Relaxed surfaces of MgSc4Zn5 (P4/mmm)

Miller indices refer to the conventional cell with roughly a = 3.3 Å, c = 16.6 Å. A slab's termination, or an adsorbate's site, needn't be the most stable one. Unless it was free, the lattice is the bulk crystal's, which may come from another functional.

A (001) slab (1 Mg, 4 Sc and 5 Zn atoms), relaxed in r2SCAN with the first 4 atoms held:
10
Lattice="3.3168 0 0 0 3.3168 0 0 0 29.8436" pbc="T T F"
Zn 1.658 1.658 12.43
Sc 0 0 14.074
Zn 1.658 1.658 15.745
Sc 0 0 17.415
Mg 0 0 7.472
Zn 1.658 1.658 9.028
Sc 0 0 10.75
Zn 1.658 1.658 19.092
Sc 0 0 20.818
Zn 1.658 1.658 22.44

A (001) slab (2 Mg, 8 Sc and 10 Zn atoms), relaxed in r2SCAN:
20
Lattice="3.3168 0 0 0 6.6336 0 0 0 31.4892" pbc="T T F"
Mg 0 0 7.678
Zn 1.658 1.902 9.035
Zn 1.658 4.732 9.035
Sc 0 0 10.684
Sc 0 3.317 10.749
Zn 1.658 1.588 12.413
Zn 1.658 5.046 12.413
Sc 0 0 14.093
Sc 0 3.317 14.066
Zn 1.658 1.658 15.745
Zn 1.658 4.975 15.745
Sc 0 0 17.424
Sc 0 3.317 17.396
Zn 1.658 1.729 19.076
Zn 1.658 4.904 19.076
Sc 0 0 20.741
Sc 0 3.317 20.805
Zn 1.658 1.415 22.454
Zn 1.658 5.219 22.454
Mg 0 3.317 23.811

A (110) slab (5 Mg, 20 Sc and 25 Zn atoms), relaxed in r2SCAN:
50
Lattice="4.6907 0 0 0 16.5892 0 0 0 24.2814" pbc="T T F"
Sc 0 3.274 7.43
Sc 0 6.605 7.405
Sc 0 9.985 7.405
Sc 0 13.315 7.43
Mg 0 0 7.463
Zn 2.345 4.975 7.479
Zn 2.345 8.295 7.545
Zn 2.345 11.614 7.479
Zn 2.345 1.517 7.592
Zn 2.345 15.072 7.592
Sc 2.345 3.298 9.75
Zn 0 8.295 9.722
Sc 2.345 13.291 9.75
Zn 0 1.649 9.782
Zn 0 4.99 9.751
Sc 2.345 6.618 9.814
Sc 2.345 9.971 9.814
Zn 0 11.6 9.751
Zn 0 14.94 9.782
Mg 2.345 0 9.964
Mg 0 0 12.141
Zn 2.345 1.73 12.141
Sc 0 3.337 12.141
Zn 2.345 4.958 12.141
Sc 0 6.636 12.141
Zn 2.345 8.295 12.141
Sc 0 9.953 12.141
Zn 2.345 11.631 12.141
Sc 0 13.252 12.141
Zn 2.345 14.859 12.141
Mg 2.345 0 14.317
Zn 0 1.649 14.499
Sc 2.345 3.298 14.532
Zn 0 4.99 14.53
Sc 2.345 6.618 14.467
Sc 2.345 9.971 14.467
Zn 0 11.6 14.53
Sc 2.345 13.291 14.532
Zn 0 14.94 14.499
Zn 0 8.295 14.559
Zn 2.345 1.517 16.689
Zn 2.345 8.295 16.736
Zn 2.345 15.072 16.689
Mg 0 0 16.819
Zn 2.345 4.975 16.803
Zn 2.345 11.614 16.803
Sc 0 3.274 16.851
Sc 0 6.605 16.877
Sc 0 9.985 16.877
Sc 0 13.315 16.851

A (105) slab (5 Mg, 20 Sc and 25 Zn atoms), relaxed in r2SCAN:
50
Lattice="3.3168 0 0 0 23.4571 0 0 0 24.3058" pbc="T T F"
Sc 0 7.009 7.4
Sc 0 11.716 7.376
Sc 0 16.363 7.363
Sc 0 2.271 7.513
Zn 1.658 4.631 7.494
Zn 1.658 9.361 7.485
Zn 1.658 14.033 7.545
Zn 1.658 23.311 7.529
Zn 1.658 18.61 7.578
Mg 0 20.937 7.566
Zn 1.658 7.042 9.738
Zn 1.658 11.719 9.678
Zn 1.658 16.421 9.724
Sc 0 4.675 9.793
Sc 0 9.386 9.785
Sc 0 14.073 9.845
Sc 0 23.418 9.82
Zn 1.658 2.329 9.855
Mg 0 18.728 9.888
Zn 1.658 21.064 9.867
Sc 0 7.046 12.109
Zn 1.658 9.361 12.108
Sc 0 11.723 12.084
Zn 1.658 14.079 12.135
Zn 1.658 0.026 12.198
Sc 0 2.342 12.197
Zn 1.658 4.694 12.153
Mg 0 16.422 12.153
Zn 1.658 18.765 12.171
Sc 0 21.122 12.222
Zn 1.658 11.78 14.439
Mg 0 14.116 14.418
Sc 0 0.001 14.521
Sc 0 4.712 14.513
Zn 1.658 7.058 14.451
Sc 0 9.426 14.486
Sc 0 18.771 14.461
Zn 1.658 2.345 14.568
Zn 1.658 16.424 14.582
Zn 1.658 21.126 14.628
Mg 0 11.908 16.74
Zn 1.658 14.234 16.728
Zn 1.658 0.026 16.821
Zn 1.658 4.756 16.811
Sc 0 7.116 16.793
Zn 1.658 9.533 16.777
Zn 1.658 18.812 16.761
Sc 0 2.378 16.906
Sc 0 16.482 16.943
Sc 0 21.129 16.93

A (111) slab (10 Mg, 40 Sc and 50 Zn atoms), relaxed in r2SCAN:
100
Lattice="9.3814 0 0 2.3453 16.7542 0 0 0 26.5112" pbc="T T F"
Mg 0.003 0.003 7.669
Zn 2.327 1.551 7.863
Zn 7.082 1.598 7.869
Sc 9.413 3.203 7.891
Sc 4.683 3.299 7.904
Zn 7.061 4.825 8.237
Zn 2.341 4.924 8.243
Sc 4.729 6.544 8.321
Sc 9.357 6.537 8.351
Zn 2.349 8.102 8.677
Zn 7.041 8.228 8.706
Sc 4.649 9.864 8.765
Sc 9.425 9.878 8.795
Zn 7.032 11.421 9.087
Zn 2.351 11.605 9.131
Sc 4.733 13.189 9.235
Sc 9.339 13.178 9.258
Zn 4.685 1.027 9.517
Zn 2.343 14.672 9.504
Zn 7.039 14.931 9.659
Mg 9.47 16.379 9.849
Mg 4.603 16.36 9.859
Zn 9.396 1.439 10.129
Sc 2.455 2.877 10.234
Sc 6.928 2.858 10.264
Zn 9.38 4.499 10.419
Zn 4.693 4.66 10.442
Sc 2.31 6.2 10.735
Sc 7.07 6.199 10.723
Zn 4.691 7.853 10.846
Zn 9.38 7.912 10.871
Sc 2.361 9.53 11.147
Sc 7.018 9.522 11.175
Zn 4.688 11.168 11.282
Zn 9.377 11.149 11.351
Sc 2.332 12.834 11.63
Sc 7.04 12.841 11.562
Zn 9.357 14.448 11.832
Zn 4.695 14.423 11.867
Mg 2.342 16.096 12.117
Mg 7.024 16.212 12.11
Zn 2.262 1.007 12.37
Zn 7.092 0.977 12.425
Sc 4.689 2.637 12.546
Sc 9.371 2.694 12.639
Zn 2.361 4.27 12.812
Zn 7.011 4.265 12.82
Sc 4.688 5.919 13.034
Sc 9.382 5.911 13.043
Zn 2.345 7.556 13.256
Zn 7.036 7.556 13.256
Sc 4.69 9.202 13.469
Sc 9.384 9.193 13.477
Zn 2.33 10.843 13.699
Zn 7.061 10.848 13.691
Sc 4.701 12.419 13.873
Sc 9.383 12.475 13.965
Zn 2.429 14.106 14.141
Zn 6.98 14.136 14.086
Mg 9.393 15.655 14.401
Mg 4.694 15.771 14.395
Zn 9.377 0.69 14.644
Zn 4.715 0.665 14.679
Sc 2.358 2.279 14.881
Sc 7.032 2.272 14.949
Zn 9.384 3.944 15.23
Zn 4.695 3.964 15.16
Sc 7.054 5.59 15.336
Sc 2.329 5.583 15.364
Zn 4.692 7.2 15.641
Zn 9.381 7.259 15.665
Sc 2.381 8.913 15.776
Sc 7.002 8.914 15.788
Zn 9.379 10.452 16.069
Zn 4.692 10.613 16.092
Sc 7.144 12.255 16.247
Sc 2.236 12.235 16.278
Zn 4.676 13.674 16.382
Mg 2.433 15.506 16.652
Mg 6.947 15.488 16.662
Zn 7.033 0.181 16.852
Zn 2.348 0.44 17.007
Zn 9.387 14.086 16.994
Sc 4.733 1.934 17.254
Sc 9.339 1.923 17.277
Zn 2.34 3.507 17.381
Zn 7.04 3.692 17.424
Sc 4.647 5.234 17.716
Sc 9.423 5.248 17.746
Zn 7.031 6.885 17.806
Zn 2.342 7.01 17.834
Sc 4.715 8.575 18.161
Sc 9.343 8.568 18.19
Zn 2.349 10.189 18.268
Zn 7.011 10.288 18.274
Sc 9.389 11.814 18.607
Sc 4.659 11.91 18.62
Zn 6.99 13.514 18.642
Zn 2.363 13.562 18.648
Mg 4.688 15.109 18.842
